Relaxed structures from a DFT study of Se on N's site at the coherent twin boundary on (111) in BN (F-43m)

They can include metastable forms and reference structures, such as a clean host or a free molecule. Learned potentials proposed many of the starting structures, and made any amorphous part.

A guest at one site (B192N191Se, charge +1), relaxed in r2SCAN:
384
Lattice="7.6573 -4.4209 0 0 8.8419 0 0 0 33.382" pbc="T T T"
N 6.38 -2.21 1.528
N 0 0 1.526
N 2.552 -0.001 1.527
N 5.104 0 1.526
N 7.656 0 1.528
N 1.275 2.21 1.527
N 3.829 2.21 1.527
N 6.382 2.211 1.528
N 2.552 4.42 1.526
N 5.105 4.421 1.528
N 1.276 6.63 1.528
N 3.828 6.63 1.528
B 5.105 -2.948 2.04
B 7.656 -2.947 2.038
B 3.828 -0.738 2.038
B 6.379 -0.736 2.038
B 2.552 1.473 2.038
B 5.105 1.474 2.038
B 1.275 3.684 2.038
B 3.829 3.684 2.038
B 6.383 3.685 2.038
B 0 5.894 2.04
B 2.552 5.892 2.038
B 1.276 8.104 2.038
N 5.105 -2.948 3.614
N 7.655 -2.946 3.608
N 3.828 -0.739 3.608
N 6.377 -0.735 3.609
N 2.552 1.473 3.608
N 5.106 1.474 3.608
N 1.274 3.685 3.608
N 3.83 3.685 3.608
N 6.384 3.686 3.609
N 0 5.894 3.614
N 2.552 5.89 3.609
N 1.276 8.103 3.608
B 6.382 -3.683 4.123
B 5.103 -1.474 4.123
B 7.651 -1.47 4.115
B 1.274 0.735 4.115
B 3.831 0.735 4.115
B 6.38 0.738 4.123
B 2.552 2.95 4.115
B 5.111 2.951 4.115
B 1.275 5.156 4.123
B 3.829 5.156 4.123
B 0.001 7.368 4.123
B 2.552 7.36 4.115
N 6.382 -3.682 5.702
N 5.102 -1.474 5.702
N 7.645 -1.467 5.683
N 1.272 0.734 5.685
N 3.832 0.734 5.685
N 6.379 0.739 5.702
N 2.552 2.951 5.685
N 5.116 2.954 5.683
N 1.275 5.155 5.702
N 3.829 5.155 5.702
N 0.002 7.368 5.702
N 2.552 7.355 5.683
B 6.376 -2.208 6.21
B 0 0 6.211
B 2.552 -0.024 6.171
B 5.104 0 6.211
B 7.652 0.002 6.21
B 1.255 2.222 6.171
B 3.849 2.222 6.171
B 6.386 2.213 6.21
B 2.552 4.42 6.211
B 5.109 4.423 6.21
B 1.276 6.625 6.21
B 3.828 6.625 6.21
N 2.552 -0.029 7.729
N 1.251 2.224 7.729
N 3.853 2.224 7.729
N 6.376 -2.207 7.791
N 0.003 0.001 7.799
N 5.102 0.001 7.799
N 7.651 0.002 7.791
N 6.386 2.214 7.791
N 2.552 4.417 7.799
N 5.111 4.423 7.791
N 1.277 6.625 7.791
N 3.827 6.625 7.791
B 2.552 1.473 8.037
B 5.105 -2.948 8.315
B 7.64 -2.942 8.303
B 3.832 -0.754 8.303
B 6.376 -0.735 8.319
B 5.121 1.479 8.303
B 1.263 3.696 8.303
B 3.841 3.696 8.303
B 6.385 3.686 8.319
B 0 5.894 8.315
B 2.552 5.889 8.319
B 1.272 8.087 8.303
N 5.105 -2.948 9.907
N 7.596 -2.932 9.913
N 3.846 -0.797 9.913
N 6.369 -0.73 9.909
Se 2.552 1.473 9.899
N 5.165 1.488 9.913
N 1.232 3.729 9.913
N 3.872 3.729 9.913
N 6.393 3.691 9.909
N 0 5.894 9.907
N 2.552 5.881 9.909
N 1.259 8.045 9.913
B 6.34 -2.202 10.441
B 5.113 -0.005 10.447
B 7.629 0.03 10.441
B 6.421 2.219 10.441
B 2.552 4.43 10.447
B 7.649 4.416 10.447
B 5.133 4.451 10.441
B 1.264 6.592 10.441
B 3.841 6.592 10.441
B 2.552 -0.261 10.531
B 1.05 2.341 10.531
B 4.054 2.341 10.531
N 6.369 -2.204 12.009
N 0.001 0.001 12.003
N 2.552 -0.046 12.048
N 5.103 0.001 12.003
N 7.646 0.007 12.009
N 1.236 2.233 12.048
N 3.868 2.233 12.048
N 6.393 2.216 12.009
N 2.552 4.419 12.003
N 5.116 4.428 12.009
N 1.275 6.618 12.009
N 3.829 6.618 12.009
B 6.381 -3.678 12.539
B 5.099 -1.477 12.539
B 1.261 0.728 12.549
B 3.843 0.728 12.549
B 6.381 0.743 12.539
B 2.552 2.964 12.549
B 1.27 5.154 12.539
B 3.834 5.154 12.539
B 0.005 7.365 12.539
B 7.629 -1.457 12.569
B 5.133 2.963 12.569
B 2.552 7.335 12.569
N 6.383 -3.681 14.092
N 5.101 -1.473 14.092
N 7.645 -1.467 14.106
N 1.274 0.736 14.093
N 3.83 0.736 14.093
N 6.378 0.739 14.092
N 2.552 2.949 14.093
N 5.117 2.954 14.106
N 1.275 5.154 14.092
N 3.83 5.154 14.092
N 0.003 7.369 14.092
N 2.552 7.354 14.106
B 5.105 -2.948 14.62
B 7.653 -2.946 14.625
B 3.828 -0.741 14.625
B 6.374 -0.733 14.627
B 2.552 1.473 14.62
B 5.108 1.475 14.625
B 1.272 3.686 14.625
B 3.832 3.686 14.625
B 6.387 3.688 14.627
B 0 5.894 14.62
B 2.552 5.887 14.627
B 1.276 8.101 14.625
N 5.105 -2.948 16.171
N 1.276 -0.737 16.173
N 3.828 -0.737 16.173
N 6.377 -0.735 16.175
N 0 1.474 16.173
N 2.552 1.473 16.17
N 5.105 1.474 16.173
N 1.275 3.684 16.173
N 3.829 3.684 16.173
N 6.384 3.686 16.175
N 0 5.894 16.171
N 2.552 5.89 16.175
B 6.38 -2.21 16.7
B 0.001 0 16.702
B 2.552 0 16.699
B 5.104 0 16.702
B 7.656 0 16.7
B 1.276 2.21 16.699
B 3.828 2.21 16.699
B 6.382 2.211 16.7
B 2.552 4.42 16.702
B 5.106 4.421 16.7
B 1.276 6.63 16.7
B 3.828 6.63 16.7
N 3.828 -2.211 18.25
N 6.38 -2.211 18.25
N 0 0 18.252
N 2.552 0 18.25
N 5.104 0 18.252
N 1.276 2.21 18.25
N 3.828 2.21 18.25
N 6.381 2.21 18.25
N -0.001 4.421 18.25
N 2.552 4.42 18.252
N 5.105 4.421 18.25
N 1.276 6.631 18.25
B 6.381 -3.684 18.776
B 2.552 -1.474 18.776
B 5.104 -1.474 18.776
B 1.276 0.737 18.776
B 3.828 0.737 18.776
B 6.381 0.737 18.776
B 0 2.947 18.776
B 2.552 2.947 18.776
B 5.105 2.947 18.776
B 1.276 5.157 18.776
B 3.828 5.157 18.776
B 0 7.368 18.776
N 6.381 -3.684 20.329
N 2.552 -1.474 20.329
N 5.104 -1.474 20.329
N 1.276 0.737 20.329
N 3.828 0.737 20.329
N 6.381 0.737 20.329
N 0 2.947 20.329
N 2.552 2.947 20.329
N 5.105 2.947 20.329
N 1.276 5.157 20.329
N 3.828 5.157 20.329
N 0 7.368 20.329
B 5.105 -2.948 20.853
B 1.276 -0.737 20.853
B 3.828 -0.737 20.853
B 6.381 -0.737 20.853
B 0 1.473 20.853
B 2.552 1.473 20.853
B 5.104 1.473 20.853
B 1.276 3.684 20.853
B 3.828 3.684 20.853
B 6.381 3.684 20.853
B 0 5.894 20.853
B 2.552 5.894 20.853
N 5.105 -2.948 22.408
N 1.276 -0.737 22.408
N 3.828 -0.737 22.408
N 6.381 -0.737 22.408
N 0 1.473 22.408
N 2.552 1.473 22.408
N 5.105 1.473 22.408
N 1.276 3.684 22.408
N 3.828 3.684 22.408
N 6.381 3.684 22.408
N 0 5.894 22.408
N 2.552 5.894 22.408
B 3.828 -2.211 22.929
B 6.381 -2.211 22.929
B 0 0 22.929
B 2.552 0 22.93
B 5.105 0 22.929
B 1.276 2.21 22.93
B 3.828 2.21 22.93
B 6.381 2.21 22.929
B 0 4.421 22.929
B 2.552 4.421 22.929
B 5.105 4.421 22.929
B 1.276 6.631 22.929
N 3.828 -2.211 24.486
N 6.381 -2.211 24.486
N 0 0 24.486
N 2.552 0 24.486
N 5.105 0 24.486
N 1.276 2.21 24.486
N 3.828 2.21 24.486
N 6.381 2.21 24.486
N 0 4.421 24.486
N 2.552 4.421 24.486
N 5.105 4.421 24.486
N 1.276 6.631 24.486
B 6.381 -3.684 25.011
B 2.552 -1.474 25.011
B 5.105 -1.474 25.011
B 1.276 0.736 25.011
B 3.828 0.736 25.011
B 6.381 0.736 25.011
B 0 2.947 25.011
B 2.552 2.947 25.011
B 5.105 2.947 25.011
B 1.276 5.157 25.011
B 3.828 5.157 25.011
B 0 7.368 25.011
N 6.381 -3.684 26.583
N 2.552 -1.474 26.583
N 5.105 -1.474 26.583
N 1.276 0.736 26.583
N 3.828 0.736 26.583
N 6.381 0.736 26.583
N 0 2.947 26.583
N 2.552 2.947 26.583
N 5.105 2.947 26.583
N 1.276 5.157 26.583
N 3.828 5.157 26.583
N 0 7.368 26.583
B 3.828 -2.211 27.104
B 6.381 -2.211 27.104
B 0 0 27.104
B 2.552 0 27.104
B 5.105 0 27.104
B 1.276 2.21 27.104
B 3.828 2.21 27.104
B 6.381 2.21 27.104
B 0 4.421 27.104
B 2.552 4.421 27.104
B 5.105 4.421 27.104
B 1.276 6.631 27.104
N 3.828 -2.211 28.665
N 6.381 -2.211 28.665
N 0 0 28.665
N 2.552 0 28.665
N 5.105 0 28.665
N 1.276 2.21 28.665
N 3.828 2.21 28.665
N 6.381 2.21 28.665
N 0 4.421 28.665
N 2.552 4.421 28.665
N 5.105 4.421 28.665
N 1.276 6.631 28.665
B 5.105 -2.948 29.182
B 1.276 -0.737 29.182
B 3.828 -0.737 29.182
B 6.381 -0.737 29.182
B 0 1.473 29.182
B 2.552 1.473 29.182
B 5.105 1.473 29.182
B 1.276 3.684 29.182
B 3.828 3.684 29.182
B 6.381 3.684 29.182
B 0 5.894 29.182
B 2.552 5.894 29.182
N 5.105 -2.948 30.746
N 1.276 -0.737 30.746
N 3.828 -0.737 30.746
N 6.381 -0.737 30.746
N 0 1.473 30.746
N 2.552 1.473 30.746
N 5.105 1.473 30.746
N 1.276 3.684 30.746
N 3.828 3.684 30.746
N 6.381 3.684 30.746
N 0 5.894 30.746
N 2.552 5.894 30.746
B 6.381 -3.684 31.261
B 2.552 -1.474 31.261
B 5.104 -1.474 31.261
B 1.276 0.736 31.261
B 3.828 0.736 31.261
B 6.381 0.737 31.261
B 0 2.947 31.261
B 2.552 2.947 31.261
B 5.105 2.947 31.261
B 1.276 5.157 31.261
B 3.828 5.157 31.261
B 0 7.368 31.261
N 6.381 -3.684 32.827
N 2.552 -1.474 32.827
N 5.104 -1.474 32.827
N 1.276 0.736 32.827
N 3.828 0.736 32.827
N 6.381 0.737 32.827
N -0.001 2.947 32.827
N 2.552 2.947 32.827
N 5.105 2.947 32.827
N 1.276 5.157 32.827
N 3.828 5.157 32.827
N 0 7.368 32.827
B 6.38 -2.211 33.341
B 0 0 33.34
B 2.552 -0.001 33.34
B 5.104 0 33.34
B 1.276 2.21 33.34
B 3.828 2.21 33.34
B 6.381 2.21 33.341
B -0.001 4.421 33.341
B 2.552 4.42 33.34
B 5.105 4.421 33.341
B 1.276 6.631 33.341
B 3.828 6.631 33.341

A guest at one site (B192N191Se, charge +1), relaxed in r2SCAN:
384
Lattice="7.6573 -4.4209 0 0 8.8419 0 0 0 33.382" pbc="T T T"
N 3.826 -2.209 1.525
N 6.38 -2.209 1.525
N 0 0 1.525
N 2.555 0.001 1.525
N 5.105 0 1.529
N 1.278 2.212 1.525
N 3.832 2.212 1.525
N 6.381 2.208 1.525
N 0 4.417 1.525
N 2.553 4.421 1.529
N 5.103 4.422 1.525
N 1.277 6.629 1.525
B 5.099 -2.944 2.031
B 1.279 -0.738 2.032
B 3.829 -0.736 2.039
B 6.381 -0.738 2.039
B 0 1.476 2.032
B 2.559 1.477 2.031
B 5.106 1.473 2.039
B 1.277 3.683 2.039
B 3.829 3.685 2.039
B 6.379 3.683 2.032
B 0 5.887 2.031
B 2.552 5.894 2.039
N 5.094 -2.941 3.599
N 1.281 -0.739 3.602
N 3.829 -0.735 3.617
N 6.38 -0.738 3.617
N 0 1.478 3.602
N 2.564 1.48 3.599
N 5.107 1.473 3.617
N 1.278 3.683 3.617
N 3.829 3.686 3.617
N 6.377 3.682 3.602
N 0 5.882 3.599
N 2.551 5.894 3.617
B 6.36 -3.672 4.089
B 2.555 -1.475 4.125
B 5.102 -1.471 4.126
B 1.298 0.749 4.089
B 3.833 0.738 4.126
B 6.381 0.733 4.126
B 2.556 2.95 4.126
B 5.103 2.946 4.125
B 0 2.95 4.125
B 1.277 5.154 4.126
B 3.825 5.159 4.126
B 0 7.344 4.089
N 6.356 -3.669 5.649
N 1.302 0.752 5.649
N 0 7.339 5.649
N 2.557 -1.476 5.709
N 5.104 -1.472 5.708
N 3.831 0.737 5.708
N 6.38 0.735 5.708
N 2.554 2.949 5.708
N 5.101 2.945 5.71
N 0 2.952 5.709
N 1.278 5.156 5.708
N 3.827 5.158 5.708
B 0 0 5.947
B 3.835 -2.214 6.232
B 6.379 -2.19 6.217
B 2.571 -0.008 6.217
B 5.105 0 6.228
B 1.279 2.231 6.217
B 3.823 2.207 6.232
B 6.365 2.198 6.217
B 0 4.428 6.232
B 2.553 4.421 6.228
B 5.087 4.413 6.217
B 1.293 6.619 6.217
N 3.839 -2.216 7.809
N 6.36 -2.152 7.813
Se 0 0 7.796
N 2.614 -0.01 7.813
N 5.105 0 7.805
N 3.819 2.205 7.809
N 6.342 2.163 7.813
N 1.298 2.269 7.813
N 0 4.433 7.809
N 2.553 4.421 7.805
N 5.044 4.411 7.813
N 1.316 6.584 7.813
B 3.869 -0.742 8.341
B 6.366 -0.699 8.341
B 5.08 1.442 8.341
B 1.292 3.722 8.341
B 3.789 3.679 8.341
B 2.578 5.862 8.341
B 5.095 -2.941 8.353
B 1.502 -0.867 8.431
B 2.563 1.48 8.353
B 0 1.734 8.431
B 6.156 3.554 8.431
B 0 5.882 8.353
N 5.109 -2.949 9.924
N 3.841 -0.74 9.921
N 6.378 -0.725 9.921
N 2.549 1.472 9.924
N 5.097 1.465 9.921
N 1.28 3.696 9.921
N 3.817 3.681 9.921
N 0 5.898 9.924
N 2.561 5.886 9.921
N 1.317 -0.76 9.96
N 0 1.521 9.96
N 6.341 3.661 9.96
B 3.832 -2.212 10.456
B 6.37 -2.192 10.474
B 0 0 10.464
B 2.574 0 10.474
B 5.105 0 10.459
B 1.288 2.229 10.474
B 3.826 2.209 10.456
B 6.371 2.192 10.474
B 0 4.425 10.456
B 2.553 4.421 10.459
B 5.083 4.421 10.474
B 1.287 6.613 10.474
N 3.829 -2.21 12.008
N 6.376 -2.205 12.015
N 0 0 12.002
N 2.56 0.002 12.015
N 5.105 0 12.011
N 1.282 2.216 12.015
N 3.829 2.211 12.008
N 6.38 2.203 12.015
N 0 4.42 12.008
N 2.553 4.421 12.011
N 5.098 4.423 12.015
N 1.278 6.624 12.015
B 6.376 -3.681 12.538
B 2.555 -1.475 12.541
B 5.102 -1.471 12.542
B 1.282 0.74 12.538
B 3.833 0.739 12.542
B 6.381 0.733 12.542
B 2.556 2.95 12.542
B 5.103 2.946 12.541
B 0 2.95 12.541
B 1.277 5.154 12.542
B 3.825 5.159 12.542
B 0 7.362 12.538
N 6.381 -3.684 14.086
N 2.553 -1.474 14.089
N 5.104 -1.473 14.091
N 1.277 0.737 14.086
N 3.83 0.738 14.09
N 6.382 0.735 14.091
N 0 2.948 14.089
N 2.554 2.948 14.091
N 5.105 2.947 14.089
N 1.276 5.156 14.091
N 3.828 5.159 14.09
N 0 7.368 14.086
B 5.104 -2.947 14.616
B 1.277 -0.737 14.614
B 3.829 -0.736 14.617
B 6.381 -0.737 14.617
B 0 1.474 14.614
B 2.554 1.474 14.616
B 5.106 1.473 14.617
B 1.277 3.684 14.617
B 3.829 3.685 14.617
B 6.381 3.684 14.614
B 0 5.893 14.616
B 2.552 5.894 14.617
N 5.105 -2.948 16.167
N 1.276 -0.737 16.166
N 3.829 -0.737 16.168
N 6.381 -0.737 16.168
N 0 1.473 16.166
N 2.553 1.473 16.167
N 5.105 1.474 16.168
N 1.277 3.684 16.168
N 3.829 3.684 16.168
N 6.382 3.684 16.166
N 0 5.895 16.167
N 2.552 5.895 16.168
B 3.829 -2.211 16.692
B 6.381 -2.211 16.692
B 0 0 16.691
B 2.553 0 16.692
B 5.105 0 16.693
B 1.276 2.21 16.692
B 3.829 2.21 16.692
B 6.382 2.21 16.692
B 0 4.421 16.692
B 2.553 4.421 16.693
B 5.105 4.421 16.692
B 1.276 6.631 16.692
N 3.829 -2.211 18.245
N 6.381 -2.211 18.245
N 0 0 18.245
N 2.553 0 18.245
N 5.105 0 18.245
N 1.276 2.21 18.245
N 3.829 2.21 18.245
N 6.381 2.211 18.245
N 0 4.421 18.245
N 2.553 4.421 18.245
N 5.105 4.421 18.245
N 1.276 6.631 18.245
B 6.381 -3.684 18.769
B 2.553 -1.474 18.769
B 5.105 -1.474 18.769
B 1.276 0.737 18.769
B 3.829 0.737 18.769
B 6.381 0.737 18.769
B 0 2.947 18.769
B 2.553 2.947 18.769
B 5.105 2.947 18.769
B 1.276 5.158 18.769
B 3.829 5.158 18.769
B 0 7.368 18.769
N 6.381 -3.684 20.324
N 2.553 -1.474 20.324
N 5.105 -1.474 20.324
N 1.276 0.737 20.324
N 3.829 0.737 20.324
N 6.381 0.737 20.324
N 0 2.947 20.324
N 2.553 2.947 20.324
N 5.105 2.947 20.324
N 1.277 5.158 20.324
N 3.829 5.158 20.324
N 0 7.368 20.324
B 5.105 -2.947 20.846
B 1.276 -0.737 20.846
B 3.829 -0.737 20.846
B 6.381 -0.737 20.846
B 0 1.474 20.846
B 2.553 1.474 20.846
B 5.105 1.474 20.846
B 1.276 3.684 20.846
B 3.829 3.684 20.846
B 6.381 3.684 20.846
B 0 5.895 20.846
B 2.553 5.895 20.846
N 5.105 -2.947 22.403
N 1.277 -0.737 22.403
N 3.829 -0.737 22.403
N 6.381 -0.737 22.403
N 0 1.474 22.403
N 2.553 1.474 22.403
N 5.105 1.474 22.403
N 1.277 3.684 22.403
N 3.829 3.684 22.403
N 6.381 3.684 22.403
N 0 5.895 22.403
N 2.553 5.895 22.403
B 3.829 -2.211 22.923
B 6.381 -2.211 22.923
B 0 0 22.923
B 2.553 0 22.923
B 5.105 0 22.923
B 1.277 2.21 22.923
B 3.829 2.21 22.923
B 6.381 2.21 22.923
B 0 4.421 22.923
B 2.553 4.421 22.923
B 5.105 4.421 22.923
B 1.277 6.631 22.923
N 3.829 -2.211 24.482
N 6.381 -2.211 24.482
N 0 0 24.482
N 2.553 0 24.482
N 5.105 0 24.482
N 1.277 2.21 24.482
N 3.829 2.21 24.482
N 6.381 2.21 24.482
N 0 4.421 24.482
N 2.553 4.421 24.482
N 5.105 4.421 24.482
N 1.277 6.631 24.482
B 6.381 -3.684 25.005
B 2.553 -1.474 25.005
B 5.105 -1.474 25.005
B 1.277 0.737 25.005
B 3.829 0.737 25.005
B 6.381 0.737 25.005
B 0 2.947 25.005
B 2.553 2.947 25.005
B 5.105 2.947 25.005
B 1.277 5.158 25.005
B 3.829 5.158 25.005
B 0 7.368 25.005
N 6.381 -3.684 26.579
N 2.553 -1.474 26.579
N 5.105 -1.474 26.579
N 1.277 0.737 26.579
N 3.829 0.737 26.579
N 6.381 0.737 26.579
N 0 2.947 26.579
N 2.553 2.947 26.579
N 5.105 2.947 26.579
N 1.277 5.158 26.579
N 3.829 5.158 26.579
N 0 7.368 26.579
B 3.829 -2.21 27.099
B 6.381 -2.211 27.099
B 0 0 27.099
B 2.553 0 27.099
B 5.105 0 27.099
B 1.277 2.21 27.099
B 3.829 2.21 27.099
B 6.381 2.21 27.099
B 0 4.421 27.099
B 2.553 4.421 27.099
B 5.105 4.421 27.099
B 1.276 6.631 27.099
N 3.829 -2.21 28.662
N 6.381 -2.211 28.662
N 0 0 28.662
N 2.553 0 28.662
N 5.105 0 28.662
N 1.277 2.21 28.662
N 3.829 2.21 28.662
N 6.381 2.21 28.662
N 0 4.421 28.662
N 2.553 4.421 28.662
N 5.105 4.421 28.662
N 1.276 6.631 28.662
B 5.105 -2.947 29.177
B 1.276 -0.737 29.177
B 3.829 -0.737 29.177
B 6.381 -0.737 29.177
B 0 1.474 29.177
B 2.553 1.474 29.177
B 5.105 1.474 29.177
B 1.277 3.684 29.177
B 3.829 3.684 29.177
B 6.381 3.684 29.177
B 0 5.894 29.177
B 2.553 5.895 29.177
N 5.105 -2.947 30.743
N 1.276 -0.737 30.743
N 3.829 -0.737 30.743
N 6.381 -0.737 30.743
N 0 1.473 30.743
N 2.553 1.474 30.743
N 5.105 1.474 30.743
N 1.277 3.684 30.743
N 3.829 3.684 30.743
N 6.381 3.684 30.743
N 0 5.894 30.743
N 2.553 5.895 30.743
B 6.381 -3.684 31.256
B 2.552 -1.473 31.256
B 5.105 -1.473 31.257
B 1.277 0.737 31.256
B 3.829 0.737 31.257
B 6.381 0.736 31.257
B 0 2.947 31.256
B 2.553 2.947 31.257
B 5.105 2.947 31.256
B 1.277 5.157 31.257
B 3.829 5.158 31.257
B 0 7.368 31.256
N 6.381 -3.684 32.825
N 2.552 -1.473 32.824
N 5.104 -1.473 32.825
N 1.277 0.737 32.825
N 3.83 0.737 32.825
N 6.381 0.736 32.825
N 0 2.947 32.824
N 2.553 2.948 32.825
N 5.106 2.948 32.824
N 1.277 5.157 32.825
N 3.828 5.158 32.825
N 0 7.368 32.825
B 3.827 -2.209 33.336
B 6.381 -2.21 33.336
B 0 0 33.336
B 2.554 0 33.336
B 5.105 0 33.338
B 1.277 2.211 33.336
B 3.831 2.211 33.336
B 6.381 2.21 33.336
B 0 4.419 33.336
B 2.553 4.421 33.338
B 5.104 4.421 33.336
B 1.277 6.63 33.336
